Relaxed point defects in Be2P6Zn (P-1)

Each is one defect in a periodic cell, named by the atoms that it adds and removes. Nearby atoms may have rearranged, and its site needn't be the most stable one. Unless it was free, the lattice is the bulk crystal's, which may come from another functional.

Zn in place of one P atom (Be32P95Zn17, charge +1), loosely relaxed in r2SCAN:
144
Lattice="-1.0413 -6.9589 -7.228 0.0346 -7.0368 7.2284 -24.4184 0.0032 0.0016" pbc="T T T"
Zn -22.114 -6.535 -6.554
P -2.881 -6.894 -6.165
P -7.436 -6.441 -5.855
Be -8.803 -8.15 -5.745
P -12.392 -6.142 -5.479
Be -13.746 -7.74 -5.383
Be -17.375 -5.753 -5.091
P -18.774 -7.463 -5.035
P -23.428 -7.046 -4.654
Be -24.725 -8.801 -4.574
P -24.684 -5.242 -4.551
Zn -4.291 -9.561 -4.277
P -3.944 -7.2 -4.277
Zn -5.898 -5.918 -4.128
P -9.874 -8.052 -3.868
Be -9.673 -4.573 -3.865
P -11.31 -9.722 -3.726
P -11.052 -6.208 -3.726
P -14.894 -7.691 -3.497
P -14.607 -4.167 -3.512
Be -16.268 -9.333 -3.358
P -16.041 -5.831 -3.378
Zn -20.133 -8.051 -3.212
P -20.084 -10.423 -3.136
P -19.576 -3.425 -3.089
P -22.041 -6.764 -2.994
Zn -21.684 -4.409 -2.956
P -1.322 -8.745 -2.681
Be -1.273 -5.191 -2.656
P -2.85 -10.31 -2.552
P -2.576 -6.935 -2.586
P -2.344 -3.312 -2.543
P -7.429 -10.044 -2.237
P -7.191 -6.456 -2.212
P -6.925 -3.047 -2.237
P -8.928 -11.64 -2.121
Be -8.563 -8.166 -2.132
P -8.425 -4.642 -2.121
Be -12.482 -9.584 -1.842
Be -12.194 -6.163 -1.841
P -13.247 -4.322 -1.761
Be -11.985 -2.592 -1.843
P -13.745 -11.309 -1.747
P -13.553 -7.759 -1.749
P -18.54 -7.413 -1.642
P -18.759 -10.874 -1.455
P -17.316 -9.234 -1.497
Be -17.118 -5.754 -1.535
P -16.779 -2.276 -1.496
P -18.251 -3.893 -1.414
P -23.109 -7.124 -1.125
P -23.412 -10.708 -1.039
Be -24.465 -8.805 -0.96
P -22.879 -3.709 -1.031
P -24.913 -12.316 -0.935
P -24.38 -5.328 -0.937
Be -23.946 -1.795 -0.95
P -3.86 -9.836 -0.67
Zn -3.883 -7.447 -0.668
P -3.358 -2.843 -0.665
P -6.331 -13.173 -0.514
Zn -5.979 -10.802 -0.516
P -5.829 -6.175 -0.516
Zn -5.477 -3.805 -0.515
P -11.255 -13.23 -0.166
Be -9.895 -11.555 -0.21
P -11.06 -9.743 -0.159
P -9.597 -8.107 -0.217
P -10.752 -6.231 -0.166
Be -9.393 -4.557 -0.21
P -10.562 -2.748 -0.159
P -9.097 -1.112 -0.216
P -16.315 -12.829 0.217
P -14.863 -11.174 0.164
Be -16.047 -9.356 0.213
P -14.656 -7.711 0.169
P -15.822 -5.846 0.219
P -14.349 -4.202 0.16
Be -15.512 -2.392 0.21
P -14.154 -0.714 0.169
Zn -19.932 -10.69 0.512
Zn -19.078 -7.294 0.48
Zn -19.41 -3.177 0.518
P -19.085 -0.796 0.515
P -22.139 -11.164 0.675
Zn -21.803 -6.483 0.679
P -21.547 -4.135 0.668
P -1.052 -8.7 0.937
P -0.549 -1.707 0.938
Be -1.521 -12.223 0.955
P -2.557 -10.309 1.026
Be -1 -5.241 0.954
P -2.047 -3.319 1.026
P -2.343 -6.931 1.064
P -7.144 -10.069 1.41
P -6.898 -6.48 1.373
P -6.642 -3.072 1.409
P -8.631 -11.669 1.493
Be -8.264 -8.188 1.484
P -8.128 -4.672 1.492
Be -13.411 -11.341 1.839
P -12.15 -9.618 1.764
Be -13.206 -7.78 1.845
P -11.853 -6.182 1.751
Be -12.911 -4.351 1.849
P -11.652 -2.622 1.766
P -17.006 -9.27 2.136
P -16.48 -2.306 2.126
Be -16.805 -5.775 2.182
P -17.963 -3.919 2.241
P -18.465 -10.899 2.28
P -18.187 -7.445 2.482
P -23.119 -10.713 2.568
P -22.865 -7.123 2.644
P -22.588 -3.716 2.554
Be -24.202 -8.848 2.666
P -24.116 -5.294 2.673
Zn -3.752 -9.599 2.954
P -3.406 -7.238 2.953
P -5.861 -10.559 3.115
Zn -5.362 -5.958 3.102
P -5.358 -3.562 3.113
P -9.336 -8.091 3.362
Be -9.134 -4.612 3.363
P -10.772 -9.761 3.504
P -10.513 -6.247 3.504
P -14.351 -7.729 3.728
P -14.072 -4.208 3.745
Be -15.724 -9.374 3.865
P -15.5 -5.871 3.885
Zn -19.573 -8.092 4.24
P -21.494 -6.806 4.316
Zn -21.146 -4.45 4.28
P -0.782 -8.78 4.56
P -2.038 -6.971 4.642
Be -0.734 -5.229 4.571
P -6.653 -6.495 5.019
Be -8.026 -8.206 5.098
Be -11.657 -6.199 5.391
P -13.015 -7.798 5.481
Be -16.6 -5.808 5.738
P -17.99 -7.515 5.873
P -22.578 -7.124 6.181
Zn -3.344 -7.487 6.562

Zn in place of one P atom (Be32P95Zn17, charge -1), relaxed in r2SCAN:
144
Lattice="-1.0413 -6.9589 -7.228 0.0346 -7.0368 7.2284 -24.4184 0.0032 0.0016" pbc="T T T"
Zn -22.109 -6.555 -6.554
P -2.873 -6.909 -6.166
P -7.436 -6.449 -5.86
Be -8.803 -8.16 -5.747
P -12.395 -6.152 -5.479
Be -13.759 -7.748 -5.382
Be -17.418 -5.732 -5.108
P -18.787 -7.464 -5.031
Be -24.699 -8.832 -4.582
P -23.408 -7.07 -4.635
P -24.675 -5.264 -4.547
Zn -4.285 -9.575 -4.282
P -3.945 -7.215 -4.28
Zn -5.893 -5.93 -4.131
P -9.87 -8.06 -3.871
Be -9.677 -4.582 -3.868
P -11.309 -9.73 -3.727
P -11.051 -6.218 -3.728
P -14.911 -7.692 -3.505
P -14.594 -4.172 -3.513
Be -16.27 -9.355 -3.362
P -16.053 -5.819 -3.386
P -20.075 -10.399 -3.109
Zn -20.035 -7.998 -3.107
P -19.573 -3.405 -3.115
Zn -21.675 -4.426 -2.951
P -22.046 -6.794 -2.941
P -1.329 -8.777 -2.69
Be -1.279 -5.196 -2.661
P -2.573 -6.954 -2.591
P -2.869 -10.331 -2.547
P -2.368 -3.325 -2.548
P -7.433 -10.056 -2.242
P -7.191 -6.464 -2.212
P -6.929 -3.059 -2.24
P -8.933 -11.651 -2.123
Be -8.563 -8.176 -2.134
P -8.43 -4.653 -2.123
P -13.733 -11.319 -1.752
Be -12.49 -9.586 -1.844
P -13.563 -7.762 -1.755
Be -12.198 -6.174 -1.843
P -13.232 -4.328 -1.765
Be -11.989 -2.594 -1.849
P -17.27 -9.252 -1.506
P -18.428 -7.418 -1.525
Be -17.102 -5.756 -1.535
P -16.796 -2.28 -1.499
P -18.791 -10.836 -1.384
P -18.263 -3.899 -1.426
P -23.172 -7.119 -1.093
P -23.411 -10.725 -1.033
Be -24.475 -8.821 -0.97
P -22.868 -3.758 -1.006
Be -23.917 -1.825 -0.95
P -24.904 -12.339 -0.942
P -24.415 -5.326 -0.949
P -3.871 -9.84 -0.666
Zn -3.87 -7.454 -0.669
P -3.364 -2.843 -0.663
P -6.328 -13.181 -0.517
Zn -5.978 -10.808 -0.521
P -5.824 -6.182 -0.519
Zn -5.473 -3.809 -0.518
P -11.258 -13.242 -0.167
Be -9.903 -11.564 -0.212
P -11.063 -9.748 -0.161
P -9.592 -8.117 -0.218
P -10.753 -6.244 -0.168
Be -9.399 -4.568 -0.212
P -10.564 -2.756 -0.16
P -9.095 -1.122 -0.217
P -16.317 -12.833 0.216
P -14.848 -11.193 0.163
Be -16.031 -9.382 0.212
P -14.658 -7.713 0.168
P -15.807 -5.834 0.215
P -14.336 -4.201 0.159
Be -15.529 -2.397 0.209
P -14.163 -0.72 0.168
Zn -20.063 -10.209 0.524
Zn -19.462 -7.623 0.519
Zn -19.457 -3.228 0.519
P -19.098 -0.828 0.514
P -22.13 -11.205 0.672
Zn -21.698 -6.891 0.686
P -21.549 -4.328 0.666
P -1.06 -8.721 0.937
P -0.541 -1.724 0.935
Be -1.502 -12.245 0.953
P -2.562 -10.329 1.023
Be -1.002 -5.243 0.953
P -2.052 -3.327 1.025
P -2.342 -6.942 1.064
P -7.148 -10.08 1.407
P -6.895 -6.488 1.369
P -6.646 -3.083 1.408
P -8.636 -11.679 1.489
Be -8.262 -8.197 1.481
P -8.132 -4.683 1.49
P -11.854 -6.192 1.749
Be -13.41 -11.35 1.842
P -12.153 -9.622 1.762
Be -13.22 -7.783 1.846
Be -12.91 -4.358 1.848
P -11.651 -2.627 1.767
P -16.961 -9.291 2.138
P -16.495 -2.313 2.128
P -18.51 -10.863 2.217
Be -16.79 -5.78 2.175
P -17.975 -3.926 2.254
P -18.093 -7.453 2.358
P -22.578 -3.765 2.525
P -23.117 -10.732 2.56
P -22.94 -7.121 2.632
Be -24.21 -8.868 2.675
P -24.148 -5.288 2.689
Zn -3.75 -9.61 2.948
P -3.408 -7.253 2.952
P -5.863 -10.567 3.11
Zn -5.355 -5.968 3.1
P -5.358 -3.57 3.109
P -9.332 -8.099 3.357
Be -9.139 -4.622 3.361
P -10.771 -9.768 3.498
P -10.513 -6.258 3.501
P -14.372 -7.729 3.73
P -14.059 -4.222 3.738
Be -15.728 -9.394 3.867
P -15.513 -5.859 3.89
Zn -19.5 -8.042 4.124
P -21.509 -6.83 4.265
Zn -21.136 -4.462 4.273
P -0.789 -8.814 4.565
P -2.034 -6.99 4.642
Be -0.738 -5.237 4.577
P -6.654 -6.503 5.018
Be -8.027 -8.216 5.096
Be -11.663 -6.211 5.388
P -13.025 -7.805 5.476
Be -16.64 -5.786 5.759
P -18.008 -7.515 5.867
P -22.56 -7.146 6.16
Zn -3.331 -7.492 6.56

Zn in place of one P atom (Be32P95Zn17, charge -2, atomic moments summing to 0.4 μB), relaxed in r2SCAN:
144
Lattice="-1.0413 -6.9589 -7.228 0.0346 -7.0368 7.2284 -24.4184 0.0032 0.0016" pbc="T T T"
Zn -22.106 -6.549 -6.554
P -2.87 -6.885 -6.166
P -7.435 -6.435 -5.858
Be -8.803 -8.143 -5.747
P -12.4 -6.147 -5.477
Be -13.762 -7.744 -5.377
Be -17.411 -5.734 -5.098
P -18.786 -7.463 -5.02
Be -24.704 -8.805 -4.574
P -23.403 -7.053 -4.627
P -24.664 -5.242 -4.551
Zn -4.283 -9.557 -4.28
P -3.941 -7.197 -4.279
Zn -5.89 -5.917 -4.129
P -9.867 -8.046 -3.87
Be -9.68 -4.572 -3.866
P -11.312 -9.72 -3.724
P -11.053 -6.209 -3.727
P -14.905 -7.696 -3.498
P -14.591 -4.168 -3.51
Be -16.262 -9.359 -3.361
P -16.05 -5.824 -3.377
P -20.062 -10.401 -3.1
Zn -20.029 -7.997 -3.087
P -19.56 -3.405 -3.122
Zn -21.667 -4.41 -2.953
P -22.037 -6.778 -2.933
P -1.322 -8.749 -2.682
Be -1.271 -5.171 -2.664
P -2.57 -6.927 -2.59
P -2.862 -10.306 -2.548
P -2.359 -3.301 -2.548
P -7.433 -10.042 -2.237
P -7.187 -6.45 -2.211
P -6.928 -3.044 -2.239
P -8.934 -11.639 -2.123
Be -8.563 -8.162 -2.133
P -8.429 -4.64 -2.123
P -13.727 -11.312 -1.751
Be -12.486 -9.581 -1.84
Be -12.198 -6.17 -1.838
P -13.23 -4.324 -1.761
Be -11.989 -2.588 -1.845
P -13.559 -7.761 -1.749
P -17.268 -9.267 -1.511
P -18.426 -7.434 -1.502
Be -17.111 -5.765 -1.528
P -16.797 -2.28 -1.499
P -18.786 -10.851 -1.372
P -18.265 -3.899 -1.421
P -23.156 -7.088 -1.076
P -23.389 -10.708 -1.026
Be -24.454 -8.798 -0.966
P -24.409 -5.298 -0.953
P -22.875 -3.718 -1.022
Be -23.921 -1.798 -0.958
P -24.891 -12.316 -0.943
P -3.868 -9.822 -0.666
Zn -3.863 -7.436 -0.669
P -3.364 -2.826 -0.664
P -6.322 -13.167 -0.518
Zn -5.976 -10.794 -0.514
P -5.818 -6.167 -0.517
Zn -5.473 -3.795 -0.512
P -11.258 -13.231 -0.164
Be -9.9 -11.553 -0.212
P -11.055 -9.739 -0.161
P -9.588 -8.106 -0.217
P -10.752 -6.234 -0.166
Be -9.398 -4.555 -0.212
P -10.56 -2.745 -0.158
P -9.091 -1.111 -0.218
P -16.32 -12.832 0.219
P -14.845 -11.191 0.164
Be -16.033 -9.387 0.213
P -14.661 -7.715 0.172
P -15.811 -5.834 0.22
P -14.338 -4.2 0.161
Be -15.531 -2.394 0.211
P -14.163 -0.716 0.17
Zn -20.046 -10.127 0.534
Zn -19.497 -7.651 0.521
Zn -19.461 -3.219 0.516
P -19.091 -0.824 0.516
P -22.097 -11.201 0.672
Zn -21.66 -6.782 0.686
P -21.571 -4.273 0.669
Be -1.493 -12.223 0.95
P -1.051 -8.702 0.936
P -0.539 -1.701 0.934
P -2.558 -10.307 1.025
Be -0.992 -5.22 0.951
P -2.049 -3.307 1.024
P -2.333 -6.921 1.062
P -7.15 -10.067 1.41
P -6.896 -6.472 1.371
P -6.65 -3.068 1.409
P -8.637 -11.668 1.491
Be -8.262 -8.181 1.483
P -8.135 -4.67 1.491
P -11.859 -6.188 1.75
Be -13.411 -11.343 1.844
P -12.157 -9.617 1.763
Be -13.223 -7.782 1.849
Be -12.911 -4.355 1.849
P -11.658 -2.622 1.769
P -16.957 -9.306 2.144
P -16.495 -2.312 2.132
P -18.499 -10.88 2.213
Be -16.801 -5.785 2.178
P -18.096 -7.465 2.332
P -17.98 -3.923 2.251
P -22.586 -3.728 2.541
P -23.1 -10.713 2.55
P -22.931 -7.09 2.611
Be -24.192 -8.844 2.667
P -24.145 -5.261 2.692
P -3.403 -7.233 2.95
Zn -3.747 -9.591 2.952
P -5.859 -10.554 3.111
Zn -5.352 -5.952 3.1
P -5.358 -3.553 3.111
P -9.332 -8.086 3.359
Be -9.142 -4.611 3.363
P -10.775 -9.759 3.502
P -10.516 -6.247 3.502
P -14.37 -7.735 3.73
P -14.051 -4.222 3.737
Be -15.724 -9.398 3.869
P -15.511 -5.863 3.889
Zn -19.493 -8.038 4.105
P -21.502 -6.816 4.253
Zn -21.129 -4.45 4.27
P -0.783 -8.787 4.556
P -2.03 -6.965 4.639
Be -0.73 -5.211 4.579
P -6.651 -6.489 5.015
Be -8.027 -8.201 5.095
Be -11.663 -6.205 5.39
P -13.024 -7.8 5.479
Be -16.639 -5.786 5.756
P -18.007 -7.512 5.86
P -22.556 -7.129 6.151
Zn -3.325 -7.476 6.558

P in place of one Be atom (Be31P97Zn16, charge +1), loosely relaxed in r2SCAN:
144
Lattice="-1.0413 -6.9589 -7.228 0.0346 -7.0368 7.2284 -24.4184 0.0032 0.0016" pbc="T T T"
Zn -22.114 -6.519 -6.557
P -2.882 -6.878 -6.16
P -7.432 -6.453 -5.86
Be -8.797 -8.163 -5.748
P -12.395 -6.177 -5.482
Be -13.744 -7.782 -5.383
Be -17.396 -5.781 -5.077
P -18.767 -7.492 -5.012
Be -24.726 -8.779 -4.568
P -23.399 -7.043 -4.636
P -24.663 -5.238 -4.548
Zn -4.284 -9.555 -4.274
P -3.944 -7.194 -4.272
Zn -5.896 -5.923 -4.127
P -9.868 -8.066 -3.869
Be -9.665 -4.591 -3.872
P -11.298 -9.74 -3.721
P -11.048 -6.225 -3.728
P -14.881 -7.729 -3.493
P -14.636 -4.232 -3.488
Be -16.229 -9.373 -3.383
P -16.084 -5.9 -3.352
P -20.128 -10.426 -3.166
Zn -20.085 -8.03 -3.113
P -19.622 -3.423 -3.044
P -22.034 -6.753 -2.939
Zn -21.734 -4.392 -2.932
P -1.316 -8.725 -2.673
Be -1.265 -5.177 -2.653
P -2.575 -6.919 -2.583
P -2.841 -10.296 -2.548
P -2.338 -3.3 -2.548
P -7.432 -10.058 -2.24
P -7.191 -6.467 -2.209
P -6.928 -3.06 -2.239
P -8.929 -11.657 -2.122
Be -8.559 -8.18 -2.13
P -8.427 -4.656 -2.123
Be -11.972 -2.616 -1.864
P -13.747 -11.326 -1.801
Be -12.48 -9.582 -1.848
Be -12.193 -6.185 -1.846
P -13.24 -4.34 -1.762
P -13.558 -7.769 -1.73
P -17.389 -9.32 -1.578
P -18.868 -10.938 -1.458
Be -17.124 -5.77 -1.459
P -16.802 -2.319 -1.497
P -18.287 -3.917 -1.387
P -18.519 -7.475 -1.333
P -23.102 -7.081 -1.056
P -23.401 -10.692 -1.025
Be -24.449 -8.777 -0.95
P -22.907 -3.693 -1.011
P -24.895 -12.308 -0.936
P -24.398 -5.311 -0.929
Be -23.948 -1.776 -0.95
P -3.858 -9.833 -0.667
Zn -3.873 -7.446 -0.666
P -3.353 -2.834 -0.668
P -6.328 -13.182 -0.518
Zn -5.97 -10.809 -0.521
P -5.826 -6.182 -0.518
Zn -5.466 -3.81 -0.521
P -11.256 -13.251 -0.17
Be -9.893 -11.575 -0.212
P -11.069 -9.771 -0.161
P -9.605 -8.13 -0.218
P -10.754 -6.251 -0.171
Be -9.39 -4.577 -0.211
P -10.566 -2.772 -0.158
P -9.101 -1.134 -0.217
P -14.777 -11.354 0.149
P -16.323 -12.931 0.223
P -14.697 -7.734 0.155
P -15.769 -5.843 0.219
P -14.324 -4.194 0.163
Be -15.511 -2.433 0.206
P -14.134 -0.812 0.16
P -16.622 -10.198 0.267
Zn -19.993 -10.211 0.523
P -19.623 -7.827 0.524
Zn -19.471 -3.18 0.526
P -19.097 -0.808 0.524
P -22.101 -11.17 0.674
Zn -21.59 -6.545 0.678
P -21.583 -4.163 0.673
P -1.052 -8.689 0.939
P -0.549 -1.686 0.94
Be -1.504 -12.221 0.958
P -2.549 -10.304 1.027
Be -1.012 -5.224 0.957
P -2.046 -3.303 1.028
P -2.347 -6.921 1.066
P -7.143 -10.08 1.406
P -6.896 -6.491 1.369
P -6.64 -3.083 1.406
P -8.627 -11.684 1.488
Be -8.261 -8.201 1.479
P -8.126 -4.684 1.49
P -11.86 -6.212 1.742
P -12.152 -9.632 1.769
Be -13.228 -7.802 1.812
Be -12.903 -4.376 1.841
P -11.642 -2.649 1.779
Be -13.383 -11.367 1.9
Be -16.83 -5.795 2.112
P -16.495 -2.348 2.132
P -17.088 -9.349 2.234
P -18.238 -7.497 2.189
P -17.998 -3.941 2.225
P -18.579 -10.964 2.31
P -22.618 -3.698 2.544
P -23.111 -10.697 2.556
P -22.874 -7.081 2.589
Be -24.19 -8.822 2.661
P -24.135 -5.275 2.674
Zn -3.745 -9.596 2.954
P -3.405 -7.234 2.956
P -5.859 -10.562 3.112
Zn -5.358 -5.963 3.1
P -5.355 -3.565 3.112
P -9.333 -8.103 3.358
Be -9.128 -4.629 3.362
P -10.761 -9.779 3.497
P -10.515 -6.262 3.496
P -14.35 -7.767 3.718
P -14.114 -4.275 3.715
Be -15.69 -9.417 3.886
P -15.555 -5.942 3.873
Zn -19.552 -8.059 4.155
P -21.503 -6.79 4.274
Zn -21.196 -4.432 4.265
P -0.78 -8.764 4.556
P -2.038 -6.957 4.646
Be -0.728 -5.215 4.573
P -6.652 -6.508 5.019
Be -8.023 -8.22 5.096
Be -11.651 -6.235 5.388
P -13.012 -7.832 5.469
Be -16.627 -5.839 5.743
P -17.99 -7.544 5.863
P -22.561 -7.12 6.165
Zn -3.332 -7.484 6.564

P in place of one Be atom (Be31P97Zn16, charge +3), relaxed in r2SCAN:
144
Lattice="-1.0413 -6.9589 -7.228 0.0346 -7.0368 7.2284 -24.4184 0.0032 0.0016" pbc="T T T"
Zn -22.134 -6.519 -6.559
P -2.876 -6.877 -6.162
P -7.425 -6.455 -5.86
Be -8.78 -8.166 -5.752
P -12.388 -6.174 -5.489
Be -13.735 -7.768 -5.398
Be -17.404 -5.785 -5.089
P -18.778 -7.489 -5.029
Be -24.727 -8.779 -4.567
P -23.404 -7.044 -4.643
P -24.661 -5.236 -4.55
Zn -4.276 -9.554 -4.275
P -3.937 -7.195 -4.275
Zn -5.884 -5.923 -4.129
P -9.864 -8.073 -3.875
Be -9.655 -4.594 -3.861
P -11.298 -9.743 -3.737
P -11.046 -6.237 -3.725
P -14.906 -7.713 -3.521
P -14.633 -4.224 -3.492
Be -16.234 -9.374 -3.403
P -16.09 -5.879 -3.365
P -20.077 -10.429 -3.118
Zn -20.108 -8.022 -3.13
P -19.574 -3.427 -3.109
Zn -21.725 -4.394 -2.955
P -22.038 -6.753 -2.949
P -1.318 -8.726 -2.674
Be -1.266 -5.174 -2.656
P -2.572 -6.916 -2.584
P -2.338 -3.299 -2.551
P -2.841 -10.298 -2.548
P -7.423 -10.059 -2.244
P -7.18 -6.47 -2.211
P -6.917 -3.061 -2.241
P -8.92 -11.657 -2.125
Be -8.541 -8.184 -2.136
P -8.414 -4.659 -2.121
Be -12.446 -9.619 -1.857
P -13.754 -11.328 -1.808
P -13.546 -7.803 -1.795
Be -12.167 -6.181 -1.83
P -13.245 -4.355 -1.766
Be -11.972 -2.618 -1.845
P -17.387 -9.301 -1.582
Be -17.165 -5.775 -1.501
P -16.8 -2.314 -1.496
P -18.83 -10.946 -1.387
P -18.556 -7.471 -1.351
P -18.288 -3.91 -1.406
P -23.105 -7.082 -1.065
P -23.401 -10.687 -1.025
Be -24.456 -8.775 -0.952
P -22.888 -3.687 -1.024
Be -23.948 -1.777 -0.955
P -24.892 -12.306 -0.939
P -24.387 -5.302 -0.939
P -3.854 -9.83 -0.668
Zn -3.861 -7.445 -0.665
P -3.348 -2.833 -0.669
P -6.32 -13.182 -0.517
Zn -5.961 -10.811 -0.522
P -5.817 -6.186 -0.518
Zn -5.454 -3.816 -0.524
P -11.242 -13.251 -0.173
Be -9.875 -11.578 -0.214
P -11.051 -9.769 -0.161
P -9.587 -8.132 -0.22
P -10.736 -6.258 -0.173
Be -9.373 -4.576 -0.213
P -10.555 -2.771 -0.164
P -9.09 -1.134 -0.22
P -14.796 -11.29 0.146
P -16.362 -12.874 0.209
P -16.054 -9.413 0.212
P -14.582 -7.682 0.154
P -15.85 -5.846 0.21
P -14.335 -4.241 0.151
Be -15.514 -2.421 0.208
P -14.147 -0.733 0.16
Zn -20.038 -10.179 0.527
P -19.642 -7.815 0.516
Zn -19.495 -3.181 0.523
P -19.114 -0.809 0.517
P -22.105 -11.175 0.672
Zn -21.621 -6.539 0.671
P -21.581 -4.167 0.67
P -1.05 -8.686 0.938
P -0.545 -1.689 0.938
Be -1.504 -12.219 0.955
P -2.546 -10.303 1.025
Be -1 -5.216 0.955
P -2.043 -3.304 1.027
P -2.337 -6.914 1.066
P -7.138 -10.083 1.409
P -6.886 -6.493 1.369
P -6.629 -3.085 1.404
P -8.622 -11.687 1.492
Be -8.242 -8.204 1.482
P -8.114 -4.686 1.487
P -11.846 -6.205 1.737
P -12.131 -9.648 1.775
Be -12.898 -4.382 1.836
P -11.651 -2.648 1.761
Be -13.376 -11.365 1.903
Be -13.172 -7.825 1.898
Be -16.861 -5.8 2.137
P -16.502 -2.343 2.122
P -18.544 -10.969 2.224
P -17.073 -9.33 2.221
P -18.267 -7.495 2.189
P -17.999 -3.936 2.235
P -22.598 -3.691 2.548
P -23.11 -10.693 2.552
P -22.871 -7.081 2.588
Be -24.193 -8.819 2.66
P -24.12 -5.267 2.678
Zn -3.739 -9.593 2.95
P -3.399 -7.234 2.953
P -5.851 -10.564 3.111
Zn -5.346 -5.962 3.1
P -5.347 -3.567 3.109
P -9.326 -8.107 3.364
Be -9.116 -4.631 3.354
P -10.754 -9.78 3.515
P -10.508 -6.267 3.499
P -14.356 -7.759 3.736
P -14.111 -4.269 3.705
Be -15.686 -9.414 3.894
P -15.554 -5.93 3.865
Zn -19.568 -8.055 4.157
P -21.503 -6.789 4.275
Zn -21.188 -4.43 4.282
P -0.78 -8.765 4.554
P -2.034 -6.955 4.642
Be -0.728 -5.213 4.572
P -6.642 -6.509 5.019
Be -8.003 -8.222 5.097
Be -11.635 -6.237 5.395
P -13.009 -7.82 5.478
Be -16.634 -5.843 5.726
P -17.996 -7.544 5.865
P -22.563 -7.122 6.165
Zn -3.324 -7.485 6.562

P in place of one Be atom (Be31P97Zn16, charge -1), loosely relaxed in r2SCAN:
144
Lattice="-1.0413 -6.9589 -7.228 0.0346 -7.0368 7.2284 -24.4184 0.0032 0.0016" pbc="T T T"
Zn -22.12 -6.518 -6.566
P -2.887 -6.876 -6.157
P -7.411 -6.457 -5.866
Be -8.776 -8.156 -5.756
P -12.374 -6.18 -5.484
Be -13.7 -7.805 -5.393
P -17.063 -5.65 -5.176
P -19.02 -7.567 -4.997
Be -24.719 -8.773 -4.566
P -23.411 -7.027 -4.631
P -24.676 -5.225 -4.548
Zn -4.288 -9.549 -4.275
P -3.949 -7.192 -4.271
Zn -5.892 -5.924 -4.128
P -9.839 -8.066 -3.883
Be -9.651 -4.608 -3.878
P -11.272 -9.745 -3.735
P -11.035 -6.237 -3.728
P -14.841 -7.779 -3.502
P -14.553 -4.179 -3.492
Be -16.315 -9.357 -3.375
P -15.908 -5.881 -3.386
P -20.064 -10.504 -3.055
Zn -20.174 -8.125 -3.058
P -19.72 -3.218 -2.985
P -22.051 -6.744 -2.925
Zn -21.727 -4.365 -2.92
P -1.322 -8.72 -2.675
Be -1.274 -5.169 -2.655
P -2.849 -10.289 -2.551
P -2.58 -6.913 -2.585
P -2.343 -3.293 -2.548
P -7.425 -10.063 -2.242
P -7.178 -6.473 -2.212
P -6.922 -3.065 -2.244
P -8.92 -11.662 -2.125
Be -8.55 -8.184 -2.136
P -8.417 -4.666 -2.127
Be -12.443 -9.618 -1.868
Be -11.924 -2.638 -1.868
P -13.694 -11.329 -1.837
Be -12.187 -6.202 -1.829
P -13.529 -7.82 -1.722
P -13.19 -4.339 -1.725
Be -17.17 -5.786 -1.568
P -17.301 -9.312 -1.483
P -16.803 -2.311 -1.483
P -18.538 -7.496 -1.416
P -18.301 -3.918 -1.436
P -18.782 -10.918 -1.324
P -23.135 -7.064 -1.055
P -23.435 -10.688 -1.022
P -22.941 -3.69 -1.007
P -24.935 -12.299 -0.934
Be -24.46 -8.769 -0.95
P -24.435 -5.302 -0.92
Be -23.958 -1.769 -0.948
P -3.859 -9.827 -0.667
Zn -3.863 -7.443 -0.665
P -3.36 -2.826 -0.667
P -6.312 -13.18 -0.527
Zn -5.965 -10.811 -0.525
P -5.812 -6.183 -0.521
Zn -5.464 -3.811 -0.525
P -11.247 -13.256 -0.182
Be -9.883 -11.584 -0.214
P -11.037 -9.777 -0.165
P -9.58 -8.135 -0.221
P -10.743 -6.259 -0.168
Be -9.383 -4.583 -0.217
P -10.53 -2.769 -0.166
P -9.069 -1.125 -0.221
P -14.755 -11.205 0.124
P -14.045 -0.837 0.112
P -16.081 -12.921 0.168
P -14.676 -7.773 0.171
P -15.827 -5.873 0.174
P -14.348 -4.232 0.165
Be -15.541 -2.421 0.225
Be -16.069 -9.459 0.251
Zn -20.064 -10.053 0.521
P -19.595 -7.729 0.485
Zn -19.462 -3.297 0.51
P -19.217 -0.936 0.503
P -22.112 -11.153 0.651
Zn -21.583 -6.544 0.66
P -21.617 -4.168 0.669
P -1.056 -8.684 0.943
P -0.553 -1.684 0.944
Be -1.516 -12.214 0.962
P -2.556 -10.297 1.032
Be -1.018 -5.214 0.969
P -2.054 -3.296 1.03
P -2.349 -6.916 1.074
P -7.135 -10.09 1.402
P -6.882 -6.494 1.364
P -6.632 -3.086 1.402
P -8.616 -11.698 1.483
Be -8.245 -8.207 1.473
P -8.117 -4.69 1.485
P -11.853 -6.219 1.745
Be -13.374 -11.37 1.841
P -12.124 -9.645 1.761
Be -13.219 -7.815 1.838
Be -12.92 -4.39 1.843
P -11.621 -2.674 1.763
P -17.124 -9.396 2.15
Be -16.859 -5.822 2.131
P -16.578 -2.301 2.129
P -18.246 -7.493 2.219
P -18.003 -3.974 2.262
P -18.836 -10.792 2.352
P -23.114 -10.695 2.548
P -22.872 -7.069 2.591
P -22.607 -3.692 2.555
Be -24.181 -8.816 2.659
P -24.136 -5.263 2.68
Zn -3.747 -9.593 2.956
P -3.414 -7.236 2.957
P -5.851 -10.568 3.109
Zn -5.355 -5.963 3.099
P -5.35 -3.569 3.108
P -9.306 -8.117 3.347
Be -9.119 -4.637 3.355
P -10.727 -9.799 3.481
P -10.494 -6.275 3.483
P -14.38 -7.787 3.71
P -14.101 -4.242 3.713
Be -15.788 -9.428 3.854
P -15.546 -5.929 3.904
Zn -19.51 -7.903 4.193
P -21.531 -6.763 4.293
Zn -21.171 -4.421 4.292
P -0.782 -8.76 4.552
P -2.043 -6.954 4.641
Be -0.739 -5.209 4.568
P -6.64 -6.511 5.015
Be -8.012 -8.222 5.092
Be -11.645 -6.237 5.346
P -12.963 -7.874 5.399
Be -16.591 -5.834 5.829
P -17.971 -7.513 5.928
P -22.597 -7.103 6.169
Zn -3.324 -7.481 6.561
